Relaxed structures: I-42d AgAlTe2(101) on Pnma Ca3SiO(100)

3 cells of AgAlTe2(101) on 2 of Ca3SiO(100), with [13-1] along [01-1]; the film is strained by −1.4% and −2.2% in the plane and +1.8% along its normal. The learned potential PET-MAD placed the film on the substrate, for up to three pairs of terminations. DFT then relaxed up to 6 Å on each side of the interface, with the rest of the substrate held and the rest of the film rigid, and the same atoms of each slab alone.

The interface (24 Ag, 24 Al, 84 Ca, 28 O, 28 Si and 48 Te atoms), relaxed in r2SCAN+rVV10:
236
Lattice="6.652 9.3745 0 -6.652 9.3745 0 0 0 60.48" pbc="T T F"
Ca 0.983 4.698 7.654
Ca -1.024 9.383 7.67
Ca 5.628 9.383 7.67
Ca 0.983 14.072 7.654
O 2.995 4.676 8.818
Ca -3.203 6.996 8.826
Ca 3.449 6.996 8.826
O -3.03 9.363 8.836
O 3.622 9.363 8.836
Ca -3.449 11.7 8.823
Ca 3.203 11.7 8.823
O 2.995 14.05 8.818
Si 0.02 2.321 9.081
Si -0.047 7.003 9.079
Si 0.02 11.696 9.081
Si -0.047 16.378 9.079
Ca -5.049 9.251 10.34
Ca 1.603 9.251 10.34
Ca -1.632 4.564 10.398
Ca -1.632 13.938 10.398
Ca 1.727 4.808 10.691
Ca -1.764 9.495 10.729
Ca 4.888 9.495 10.729
Ca 1.727 14.183 10.691
Ca 0.203 2.337 12.215
O -0.011 4.684 12.232
Ca -0.206 7.028 12.216
Si -3.334 7.051 12.196
Si 3.318 7.051 12.196
O -6.636 9.372 12.229
O 0.016 9.372 12.229
Si -3.316 11.746 12.222
Ca 0.203 11.711 12.215
Si 3.336 11.746 12.222
O -0.011 14.058 12.232
Ca -0.206 16.402 12.216
Ca 1.707 4.842 13.805
Ca -4.945 9.219 13.805
Ca 1.707 9.219 13.805
Ca 1.707 14.217 13.805
Ca -1.619 4.532 13.894
Ca -1.619 9.53 13.894
Ca 5.033 9.53 13.894
Ca -1.619 13.907 13.894
Si -0.003 2.344 15.524
O -3.326 4.687 15.507
O 3.326 4.687 15.507
Ca -3.108 7.031 15.51
Si 0.003 7.031 15.491
Ca 3.544 7.031 15.51
O -3.326 9.374 15.507
O 3.326 9.374 15.507
Ca -3.544 11.718 15.505
Si -0.003 11.718 15.524
Ca 3.108 11.718 15.505
Si 0.003 16.405 15.491
Ca 1.619 4.842 17.121
Ca -5.033 9.219 17.121
Ca 1.619 9.219 17.121
Ca 1.619 14.217 17.121
Ca -1.707 4.532 17.21
Ca -1.707 9.53 17.21
Ca 4.945 9.53 17.21
Ca -1.707 13.907 17.21
O 0 0 18.823
Ca 0.218 2.344 18.821
O 0 4.687 18.823
Si -3.329 7.031 18.807
Ca -0.218 7.031 18.826
Si 3.323 7.031 18.807
O 0 9.374 18.823
Si -3.323 11.718 18.84
Ca 0.218 11.718 18.821
Si 3.329 11.718 18.84
O 0 14.062 18.823
Ca -0.218 16.405 18.826
Ca 1.707 4.842 20.437
Ca -4.945 9.219 20.437
Ca 1.707 9.219 20.437
Ca 1.707 14.217 20.437
Ca -1.619 4.532 20.526
Ca -1.619 9.53 20.526
Ca 5.033 9.53 20.526
Ca -1.619 13.907 20.526
O -3.326 4.687 22.14
O 3.326 4.687 22.14
Ca -3.108 7.031 22.142
Si 0.003 7.031 22.123
Ca 3.544 7.031 22.142
O -3.326 9.374 22.14
O 3.326 9.374 22.14
Ca -3.544 11.718 22.137
Ca 3.108 11.718 22.137
Si 0.003 16.405 22.123
Si -0.003 2.344 22.156
Si -0.003 11.718 22.156
Ca -1.707 4.532 23.842
Ca 1.619 4.842 23.753
Ca -5.033 9.219 23.753
Ca 1.619 9.219 23.753
Ca -1.707 9.53 23.842
Ca 4.945 9.53 23.842
Ca -1.707 13.907 23.842
Ca 1.619 14.217 23.753
Si -3.327 7.014 25.329
Ca 0.162 2.341 25.433
O 0.03 4.685 25.421
Si 3.311 7.025 25.421
O -0.007 9.408 25.426
O 6.616 9.37 25.413
Si -3.338 11.712 25.411
Ca 0.191 11.723 25.409
Si 3.337 11.713 25.396
O 0.002 14.04 25.403
Ca -0.147 7.062 25.483
Ca -0.174 16.386 25.45
Ca -4.92 9.335 26.904
Ca -1.675 4.56 26.96
Ca 1.73 9.386 27.039
Ca -1.682 13.887 27.072
Ca 1.66 14.084 27.215
Ca 1.637 4.721 27.315
Ca -1.588 9.532 27.35
Ca 5.057 9.461 27.358
Ca -3.229 7.049 28.495
Si 0.052 7.119 28.532
Si -0.078 16.313 28.489
Si 0.025 2.358 28.603
O -3.077 4.726 28.608
O -3.561 9.345 28.585
Si 0.078 11.751 28.593
Ca 3.399 7.032 28.695
O -3.165 14 28.742
O 3.17 9.408 28.754
Ca 3.345 11.793 28.849
Ca -3.515 11.659 28.936
Ca -1.318 4.89 30.198
Ca -5.375 9.086 30.184
Ag 1.339 15.264 30.287
Ca 1.608 9.295 30.418
Ca -1.561 14.051 30.365
Ag -1.176 8.043 30.494
Ag 0.999 12.418 30.785
Ag -0.771 1.858 30.91
Te -2.755 10.097 31.599
Te 3.371 6.872 31.73
Ag -3.469 7.144 31.821
Te 3.505 12.423 32.019
Ag 1.6 5.158 32.821
Te -0.758 6.483 33.211
Te 6.312 9.476 33.152
Te -0.496 12.883 33.233
Al 4.12 8.173 33.833
Al -2.657 4.763 33.933
Al -2.367 11.179 33.864
Te 1.987 9.648 34.294
Te -4.577 6.459 34.431
Te 2.153 3.182 34.532
Al 0.094 1.728 35.16
Al 0.134 8.068 35.212
Al 0.063 14.409 35.26
Te -1.97 15.945 35.827
Te -1.853 3.291 35.906
Te -1.876 9.596 35.857
Ag 2.632 4.886 36.634
Ag -4.02 8.011 36.634
Ag 2.632 11.136 36.634
Te 0.622 6.642 37.353
Te -6.03 9.767 37.353
Te 0.622 12.892 37.353
Ag -1.42 4.917 38.06
Ag 5.232 8.042 38.06
Ag -1.42 11.166 38.06
Te -3.509 6.52 38.905
Te 3.143 9.644 38.905
Te -3.509 12.769 38.905
Al 1.174 1.798 39.489
Al 1.174 8.048 39.489
Al 1.174 14.297 39.489
Te -0.866 3.256 40.199
Te -0.866 9.506 40.199
Te -0.866 15.755 40.199
Al -2.882 8.041 40.936
Al 3.77 11.166 40.936
Al -2.882 14.291 40.936
Te 1.809 6.518 41.52
Te -4.843 9.643 41.52
Te 1.809 12.768 41.52
Ag -0.258 4.886 42.343
Ag -0.258 11.136 42.343
Ag -0.258 17.386 42.343
Te -2.268 6.642 43.063
Te 4.384 9.767 43.063
Te -2.268 12.892 43.063
Ag 2.341 8.042 43.769
Ag -4.311 11.166 43.769
Ag 2.341 14.291 43.769
Te 0.252 3.395 44.614
Te 0.252 9.644 44.614
Te 0.252 15.894 44.614
Al -1.716 8.048 45.199
Al 4.936 11.172 45.199
Al -1.716 14.297 45.199
Te 2.896 6.381 45.908
Te -3.756 9.506 45.908
Te 2.896 12.631 45.908
Al 0.88 4.916 46.645
Al 0.88 11.166 46.645
Al 0.88 17.416 46.645
Te -1.081 6.518 47.23
Te 5.571 9.643 47.23
Te -1.081 12.768 47.23
Ag -3.203 4.939 48.059
Ag 3.449 8.064 48.059
Ag -3.203 11.189 48.059
Te 1.401 3.532 48.792
Te 1.401 9.782 48.792
Te 1.401 16.032 48.792
Ag -0.469 1.61 49.572
Ag -0.47 7.86 49.572
Ag -0.47 14.109 49.572
Te 4.011 6.394 50.201
Te -2.641 9.519 50.201
Te 4.011 12.644 50.201
Al 1.918 4.941 50.96
Al -4.734 8.066 50.96
Al 1.918 11.191 50.96
Al -2.211 5.358 51.612
Al 4.441 8.483 51.612
Al -2.211 11.608 51.612
Te 0.054 0.252 51.925
Te 0.054 6.501 51.925
Te 0.054 12.751 51.925
Te -4.114 6.442 52.87
Te 2.539 9.567 52.87
Te -4.114 12.692 52.87

The strained slab of I-42d AgAlTe2(101) alone (24 Ag, 24 Al and 48 Te atoms), relaxed in r2SCAN+rVV10:
96
Lattice="6.652 9.3745 0 -6.652 9.3745 0 0 0 35.84" pbc="T T F"
Te 3.467 7.181 7.121
Te -3.184 10.304 7.123
Te 3.468 13.43 7.121
Ag -1.667 8.339 7.934
Ag 4.985 11.464 7.935
Ag -1.668 14.589 7.935
Ag 2.137 5.297 8.565
Ag -4.516 8.421 8.565
Ag 2.137 11.546 8.565
Te -0.427 6.355 9.127
Te 6.225 9.479 9.128
Te -0.426 12.604 9.127
Al -2.564 4.833 9.514
Al 4.088 7.958 9.514
Al -2.564 11.082 9.514
Te 2.104 3.23 10.348
Te 2.104 9.48 10.348
Te 2.104 15.729 10.348
Al 0.026 1.799 11.076
Al 0.026 8.049 11.076
Al 0.026 14.298 11.076
Te -1.948 3.39 11.634
Te -1.948 9.64 11.634
Te -1.948 15.89 11.634
Ag 2.621 4.889 12.483
Ag -4.032 8.014 12.483
Ag 2.621 11.139 12.483
Te 0.611 6.645 13.202
Te -6.041 9.769 13.202
Te 0.611 12.894 13.202
Ag -1.432 4.92 13.909
Ag 5.22 8.044 13.909
Ag -1.432 11.169 13.909
Te -3.521 6.522 14.754
Te 3.131 9.647 14.754
Te -3.521 12.772 14.754
Al 1.163 1.801 15.338
Al 1.163 8.05 15.338
Al 1.163 14.3 15.338
Te -0.877 3.259 16.048
Te -0.878 9.509 16.048
Te -0.877 15.758 16.048
Al -2.893 8.044 16.785
Al 3.759 11.169 16.785
Al -2.893 14.293 16.785
Te 1.798 6.521 17.369
Te -4.854 9.646 17.369
Te 1.798 12.771 17.369
Ag -0.27 4.889 18.192
Ag -0.27 11.139 18.192
Ag -0.27 17.388 18.192
Te -2.28 6.645 18.911
Te 4.372 9.769 18.911
Te -2.28 12.894 18.911
Ag 2.33 8.044 19.618
Ag -4.322 11.169 19.618
Ag 2.33 14.294 19.618
Te 0.241 3.398 20.463
Te 0.241 9.647 20.463
Te 0.241 15.897 20.463
Al -1.728 8.05 21.048
Al 4.924 11.175 21.048
Al -1.728 14.3 21.048
Te 2.884 6.384 21.757
Te -3.768 9.508 21.757
Te 2.884 12.633 21.757
Al 0.869 4.919 22.494
Al 0.868 11.169 22.494
Al 0.868 17.418 22.494
Te -1.093 6.521 23.079
Te 5.559 9.646 23.079
Te -1.092 12.771 23.079
Ag -3.214 4.942 23.908
Ag 3.438 8.067 23.908
Ag -3.214 11.191 23.908
Te 1.39 3.535 24.641
Te 1.39 9.785 24.641
Te 1.39 16.034 24.641
Ag -0.481 1.613 25.421
Ag -0.481 7.862 25.421
Ag -0.481 14.112 25.421
Te 3.999 6.397 26.05
Te -2.653 9.521 26.05
Te 3.999 12.646 26.05
Al 1.907 4.944 26.808
Al -4.745 8.069 26.808
Al 1.907 11.194 26.808
Al -2.222 5.361 27.46
Al 4.43 8.486 27.46
Al -2.222 11.611 27.46
Te 0.043 0.254 27.774
Te 0.043 6.504 27.774
Te 0.043 12.754 27.774
Te -4.125 6.445 28.719
Te 2.527 9.569 28.719
Te -4.125 12.694 28.719

The interface (24 Ag, 24 Al, 84 Ca, 28 O, 28 Si and 48 Te atoms), relaxed in r2SCAN+rVV10:
236
Lattice="6.652 9.3745 0 -6.652 9.3745 0 0 0 60.48" pbc="T T F"
Ca -1.171 4.658 7.62
Ca -1.175 9.407 7.619
Ca 5.477 9.407 7.619
Ca -1.171 14.033 7.62
Ca -3.563 11.72 8.746
Ca 3.089 11.72 8.746
O -3.15 4.664 8.825
O -3.151 9.399 8.825
O 3.501 9.399 8.825
O -3.15 14.038 8.825
Ca -3.307 7.03 8.86
Ca 3.345 7.03 8.86
Si -0.15 7.036 9.005
Si -0.15 16.411 9.005
Si -0.09 2.344 9.061
Si -0.09 11.719 9.061
Ca 1.514 4.781 10.275
Ca -5.136 9.281 10.274
Ca 1.515 9.281 10.274
Ca 1.514 14.156 10.275
Ca -1.832 4.543 10.703
Ca -1.832 9.516 10.704
Ca 4.82 9.516 10.704
Ca -1.832 13.918 10.703
Si -3.369 7.032 12.145
Si 3.283 7.032 12.145
Ca 0.231 2.344 12.182
O -0.006 4.683 12.18
Ca -0.169 7.031 12.153
O -0.005 9.379 12.18
O 6.647 9.379 12.18
Si -3.358 11.719 12.219
Ca 0.231 11.719 12.182
Si 3.294 11.719 12.219
O -0.006 14.057 12.18
Ca -0.169 16.405 12.153
Ca -1.619 4.532 13.849
Ca 1.707 4.842 13.76
Ca -4.945 9.219 13.76
Ca 1.707 9.219 13.76
Ca -1.619 9.53 13.849
Ca 5.033 9.53 13.849
Ca -1.619 13.907 13.849
Ca 1.707 14.217 13.76
Si 0.003 7.031 15.446
Si 0.003 16.405 15.446
Si -0.003 2.344 15.479
O -3.326 4.687 15.462
O 3.326 4.687 15.462
Ca -3.108 7.031 15.465
Ca 3.544 7.031 15.465
O -3.326 9.374 15.462
O 3.326 9.374 15.462
Ca -3.544 11.718 15.459
Si -0.003 11.718 15.479
Ca 3.108 11.718 15.459
Ca 1.619 4.842 17.076
Ca -5.033 9.219 17.076
Ca 1.619 9.219 17.076
Ca 1.619 14.217 17.076
Ca -1.707 4.532 17.165
Ca -1.707 9.53 17.165
Ca 4.945 9.53 17.165
Ca -1.707 13.907 17.165
O 0 0 18.778
Ca 0.218 2.344 18.776
O 0 4.687 18.778
Si -3.329 7.031 18.762
Ca -0.218 7.031 18.781
Si 3.323 7.031 18.762
O 0 9.374 18.778
Si -3.323 11.718 18.795
Ca 0.218 11.718 18.776
Si 3.329 11.718 18.795
O 0 14.062 18.778
Ca -0.218 16.405 18.781
Ca 1.707 4.842 20.392
Ca -4.945 9.219 20.392
Ca 1.707 9.219 20.392
Ca 1.707 14.217 20.392
Ca -1.619 4.532 20.481
Ca -1.619 9.53 20.481
Ca 5.033 9.53 20.481
Ca -1.619 13.907 20.481
Si -0.003 2.344 22.111
O -3.326 4.687 22.094
O 3.326 4.687 22.094
Ca -3.108 7.031 22.097
Si 0.003 7.031 22.078
Ca 3.544 7.031 22.097
O -3.326 9.374 22.094
O 3.326 9.374 22.094
Ca -3.544 11.718 22.091
Si -0.003 11.718 22.111
Ca 3.108 11.718 22.091
Si 0.003 16.405 22.078
Ca 1.619 4.842 23.708
Ca -5.033 9.219 23.708
Ca 1.619 9.219 23.708
Ca 1.619 14.217 23.708
Ca -1.707 4.532 23.797
Ca -1.707 9.53 23.797
Ca 4.945 9.53 23.797
Ca -1.707 13.907 23.797
Si -3.283 7.045 25.28
Si 3.372 7.028 25.323
Ca 0.158 2.337 25.412
O 0.011 4.681 25.372
Ca -0.187 7.019 25.377
O -6.642 9.365 25.402
O -0.008 9.368 25.379
Si -3.286 11.709 25.419
Ca 0.133 11.721 25.392
Si 3.341 11.718 25.373
O -0.004 14.079 25.39
Ca -0.228 16.416 25.36
Ca 1.89 14.248 26.825
Ca 1.817 4.813 26.908
Ca -4.795 9.162 26.927
Ca 1.81 9.266 26.873
Ca -1.489 4.629 27.297
Ca -1.518 9.313 27.305
Ca 5.125 9.484 27.286
Ca -1.514 14.052 27.3
Si 0.166 11.704 28.447
Si 0.231 2.353 28.485
Si 0.201 6.989 28.505
Si 0.157 16.442 28.519
O 3.189 9.404 28.606
Ca -3.263 11.695 28.613
O 3.216 14.077 28.569
O 3.23 4.712 28.673
Ca 3.469 7.084 28.72
O -3.431 9.285 28.722
Ca 3.281 11.723 28.696
Ca -2.919 6.96 29.111
Ca 1.298 14.126 29.948
Ca 1.475 4.705 30.145
Ca 1.295 9.235 30.12
Ca -5.334 9.433 30.089
Ag -0.892 2.67 30.644
Ag -0.64 11.629 30.735
Ag -0.748 16.197 30.806
Te -2.757 4.742 31.689
Te -3.259 11.418 31.722
Te 3.566 7.901 31.854
Ag 1.781 12.07 32.068
Ag 1.429 6.668 32.974
Te -0.827 8.126 33.117
Te -0.424 14.126 33.116
Te -0.636 1.558 33.274
Ag -4.781 9.834 33.355
Al -2.399 6.116 33.82
Al -2.453 12.626 33.839
Al 4.078 9.281 33.962
Te 2.052 4.595 34.578
Te -4.46 7.533 34.643
Te 2.061 10.836 34.564
Al 0.029 3.105 35.297
Al -0.016 9.397 35.28
Al 0.05 15.578 35.251
Te -1.891 4.706 35.94
Te -1.96 11.046 35.878
Te 4.764 7.788 35.965
Ag 2.617 6.229 36.715
Ag -4.035 9.353 36.715
Ag 2.617 12.478 36.715
Te 0.607 1.734 37.434
Te 0.607 7.984 37.434
Te 0.607 14.234 37.434
Ag -1.435 6.259 38.14
Ag 5.217 9.384 38.14
Ag -1.435 12.509 38.14
Te 3.127 4.737 38.985
Te -3.524 7.862 38.985
Te 3.127 10.987 38.985
Al 1.159 3.14 39.57
Al 1.159 9.39 39.57
Al 1.159 15.639 39.57
Te -0.881 4.598 40.279
Te -0.881 10.848 40.279
Te -0.881 17.098 40.279
Al 3.755 6.258 41.016
Al -2.897 9.383 41.016
Al 3.755 12.508 41.016
Te 1.794 7.86 41.601
Te -4.858 10.985 41.601
Te 1.794 14.11 41.601
Ag -0.273 6.229 42.424
Ag 6.378 9.353 42.424
Ag -0.273 12.478 42.424
Te -2.283 7.984 43.143
Te 4.369 11.109 43.143
Te -2.283 14.234 43.143
Ag -4.326 6.259 43.85
Ag 2.326 9.384 43.85
Ag -4.326 12.509 43.85
Te 0.237 4.737 44.695
Te 0.237 10.987 44.695
Te 0.237 17.236 44.695
Al -1.731 3.14 45.28
Al -1.731 9.39 45.28
Al -1.731 15.639 45.28
Te 2.881 7.723 45.989
Te -3.772 10.848 45.989
Te 2.881 13.973 45.989
Al 0.865 6.258 46.726
Al -5.787 9.383 46.726
Al 0.865 12.508 46.726
Te -1.096 1.611 47.31
Te -1.096 7.86 47.31
Te -1.096 14.11 47.31
Ag -3.218 6.281 48.139
Ag 3.434 9.406 48.139
Ag -3.218 12.531 48.139
Te 1.386 4.874 48.872
Te -5.266 7.999 48.872
Te 1.386 11.124 48.872
Ag -0.484 2.952 49.652
Ag -0.484 9.202 49.652
Ag -0.484 15.451 49.652
Te -2.656 4.611 50.281
Te 3.995 7.736 50.281
Te -2.656 10.861 50.281
Al 1.903 6.283 51.04
Al -4.749 9.408 51.04
Al 1.903 12.533 51.04
Al -2.226 6.7 51.692
Al 4.426 9.825 51.692
Al -2.226 12.95 51.692
Te 0.039 1.594 52.006
Te 0.039 7.843 52.006
Te 0.039 14.093 52.006
Te 2.523 4.659 52.951
Te -4.128 7.784 52.951
Te 2.523 10.909 52.951

The interface (24 Ag, 24 Al, 84 Ca, 28 O, 28 Si and 48 Te atoms), relaxed in r2SCAN+rVV10:
236
Lattice="6.652 9.3745 0 -6.652 9.3745 0 0 0 60.48" pbc="T T F"
Ca 1.132 4.714 7.608
Ca -5.52 9.354 7.607
Ca 1.132 9.354 7.607
Ca 1.133 14.089 7.608
Ca -3.091 7.03 8.711
Ca 3.561 7.03 8.711
O 3.124 4.708 8.798
O -3.528 9.35 8.797
O 3.124 9.35 8.797
Ca -3.33 11.718 8.82
Ca 3.322 11.718 8.82
O 3.124 14.083 8.798
Si 0.129 2.345 9.014
Si 0.129 11.719 9.014
Si 0.075 7.033 9.051
Si 0.075 16.407 9.051
Ca -1.55 4.599 10.317
Ca -1.551 9.461 10.317
Ca 5.101 9.461 10.317
Ca -1.55 13.974 10.317
Ca 1.805 4.823 10.659
Ca -4.848 9.234 10.658
Ca 1.804 9.234 10.658
Ca 1.805 14.197 10.659
Ca 0.161 2.344 12.148
Ca 0.161 11.718 12.148
O 0.014 4.689 12.178
Si -3.287 7.034 12.186
Ca -0.231 7.03 12.183
Si 3.365 7.034 12.186
O -6.638 9.372 12.178
O 0.014 9.372 12.178
Si -3.271 11.72 12.155
Si 3.381 11.72 12.155
O 0.014 14.063 12.178
Ca -0.231 16.405 12.183
Ca -1.619 4.532 13.847
Ca 1.707 4.842 13.758
Ca -4.945 9.219 13.758
Ca 1.707 9.219 13.758
Ca -1.619 9.53 13.847
Ca 5.033 9.53 13.847
Ca -1.619 13.907 13.847
Ca 1.707 14.217 13.758
Si 0.003 7.031 15.444
Si 0.003 16.405 15.444
Si -0.003 2.344 15.477
O -3.326 4.687 15.461
O 3.326 4.687 15.461
Ca -3.108 7.031 15.464
Ca 3.544 7.031 15.464
O -3.326 9.374 15.461
O 3.326 9.374 15.461
Ca -3.544 11.718 15.458
Si -0.003 11.718 15.477
Ca 3.108 11.718 15.458
Ca 1.619 4.842 17.074
Ca -5.033 9.219 17.074
Ca 1.619 9.219 17.074
Ca 1.619 14.217 17.074
Ca -1.707 4.532 17.163
Ca -1.707 9.53 17.163
Ca 4.945 9.53 17.163
Ca -1.707 13.907 17.163
O 0 0 18.777
Ca 0.218 2.344 18.774
O 0 4.687 18.777
Si -3.329 7.031 18.76
Ca -0.218 7.031 18.78
Si 3.323 7.031 18.76
O 0 9.374 18.777
Si -3.323 11.718 18.793
Ca 0.218 11.718 18.774
Si 3.329 11.718 18.793
O 0 14.062 18.777
Ca -0.218 16.405 18.78
Ca 1.707 4.842 20.39
Ca -4.945 9.219 20.39
Ca 1.707 9.219 20.39
Ca 1.707 14.217 20.39
Ca -1.619 4.532 20.479
Ca -1.619 9.53 20.479
Ca 5.033 9.53 20.479
Ca -1.619 13.907 20.479
Si -0.003 2.344 22.109
O -3.326 4.687 22.093
O 3.326 4.687 22.093
Ca -3.108 7.031 22.096
Si 0.003 7.031 22.076
Ca 3.544 7.031 22.096
O -3.326 9.374 22.093
O 3.326 9.374 22.093
Ca -3.544 11.718 22.09
Si -0.003 11.718 22.109
Ca 3.108 11.718 22.09
Si 0.003 16.405 22.076
Ca 1.619 4.842 23.706
Ca -5.033 9.219 23.706
Ca 1.619 9.219 23.706
Ca 1.619 14.217 23.706
Ca -1.707 4.532 23.795
Ca -1.707 9.53 23.795
Ca 4.945 9.53 23.795
Ca -1.707 13.907 23.795
Si 3.283 7.038 25.326
Ca 0.161 2.338 25.4
O -0.025 4.68 25.37
Si -3.397 7.03 25.365
Ca -0.118 7.022 25.393
O -0.005 9.373 25.376
O 6.629 9.372 25.396
Si -3.369 11.72 25.353
Ca 0.18 11.722 25.384
Si 3.283 11.707 25.401
O -0.007 14.073 25.384
Ca -0.074 16.416 25.371
Ca -1.789 9.42 26.917
Ca -1.864 14.107 26.873
Ca -1.796 4.674 26.95
Ca 4.817 9.298 26.969
Ca 1.524 4.72 27.254
Ca 1.542 9.227 27.26
Ca -5.099 9.378 27.264
Ca 1.534 14.16 27.273
Si -0.136 11.722 28.445
Si -0.185 2.346 28.49
Si -0.213 6.987 28.522
Si -0.23 16.446 28.512
O -3.184 9.415 28.618
O -3.224 14.059 28.588
O -3.227 4.701 28.684
Ca -3.351 7.082 28.715
O 3.421 9.311 28.736
Ca 3.143 11.698 28.655
Ca -3.384 11.724 28.794
Ca 2.994 6.963 29.088
Ca -1.293 14.125 29.989
Ca -1.259 9.269 30.146
Ca 5.308 9.463 30.127
Ca -1.466 4.664 30.162
Ag 0.821 2.605 30.721
Ag 0.775 16.266 30.744
Ag 0.578 11.679 30.789
Te 2.716 4.797 31.692
Te 3.233 11.485 31.745
Te -3.641 8.089 31.84
Ag -1.874 12.078 32.07
Ag -1.498 6.777 32.857
Te 0.786 8.194 33.127
Te 0.409 14.213 33.117
Te 0.586 1.634 33.356
Ag 4.714 9.948 33.454
Al 2.367 6.181 33.815
Al 2.433 12.721 33.85
Al -4.107 9.37 34.016
Te -2.078 4.727 34.55
Te -2.083 10.918 34.601
Te 4.422 7.599 34.655
Al -0.08 3.23 35.328
Al -0.004 9.476 35.291
Al -0.081 15.651 35.253
Te 1.937 11.136 35.887
Te 1.866 4.797 35.957
Te -4.803 7.859 35.993
Ag -2.646 6.315 36.729
Ag 4.006 9.44 36.729
Ag -2.646 12.565 36.729
Te -0.636 1.821 37.448
Te -0.636 8.071 37.448
Te -0.636 14.32 37.448
Ag 1.406 6.346 38.154
Ag -5.246 9.471 38.154
Ag 1.406 12.595 38.154
Te -3.157 4.824 38.999
Te 3.495 7.948 38.999
Te -3.157 11.073 38.999
Al -1.188 3.227 39.584
Al -1.188 9.476 39.584
Al -1.188 15.726 39.584
Te 0.852 4.685 40.294
Te 0.852 10.935 40.294
Te 0.852 17.184 40.294
Al -3.784 6.345 41.03
Al 2.868 9.47 41.03
Al -3.784 12.595 41.03
Te -1.824 7.947 41.615
Te 4.828 11.072 41.615
Te -1.823 14.197 41.615
Ag 0.244 6.315 42.438
Ag -6.408 9.44 42.438
Ag 0.244 12.565 42.438
Te 2.254 8.071 43.157
Te -4.398 11.196 43.157
Te 2.254 14.32 43.157
Ag 4.296 6.346 43.864
Ag -2.356 9.47 43.864
Ag 4.296 12.595 43.864
Te -0.266 4.824 44.709
Te -0.266 11.073 44.709
Te -0.266 17.323 44.709
Al 1.702 3.227 45.294
Al 1.702 9.476 45.294
Al 1.702 15.726 45.294
Te -2.91 7.81 46.003
Te 3.742 10.935 46.003
Te -2.91 14.059 46.003
Al -0.894 6.345 46.74
Al 5.758 9.47 46.74
Al -0.894 12.595 46.74
Te 1.067 1.697 47.324
Te 1.067 7.947 47.324
Te 1.067 14.197 47.324
Ag 3.189 6.368 48.153
Ag -3.463 9.493 48.153
Ag 3.189 12.617 48.153
Te -1.415 4.961 48.886
Te 5.237 8.086 48.886
Te -1.415 11.211 48.886
Ag 0.455 3.039 49.667
Ag 0.455 9.288 49.667
Ag 0.455 15.538 49.667
Te 2.627 4.698 50.295
Te -4.025 7.823 50.295
Te 2.627 10.948 50.295
Al -1.932 6.37 51.054
Al 4.72 9.495 51.054
Al -1.932 12.62 51.054
Al 2.197 6.787 51.706
Al -4.455 9.912 51.706
Al 2.197 13.037 51.706
Te -0.068 1.68 52.02
Te -0.068 7.93 52.02
Te -0.068 14.18 52.02
Te -2.553 4.746 52.965
Te 4.099 7.871 52.965
Te -2.553 10.995 52.965
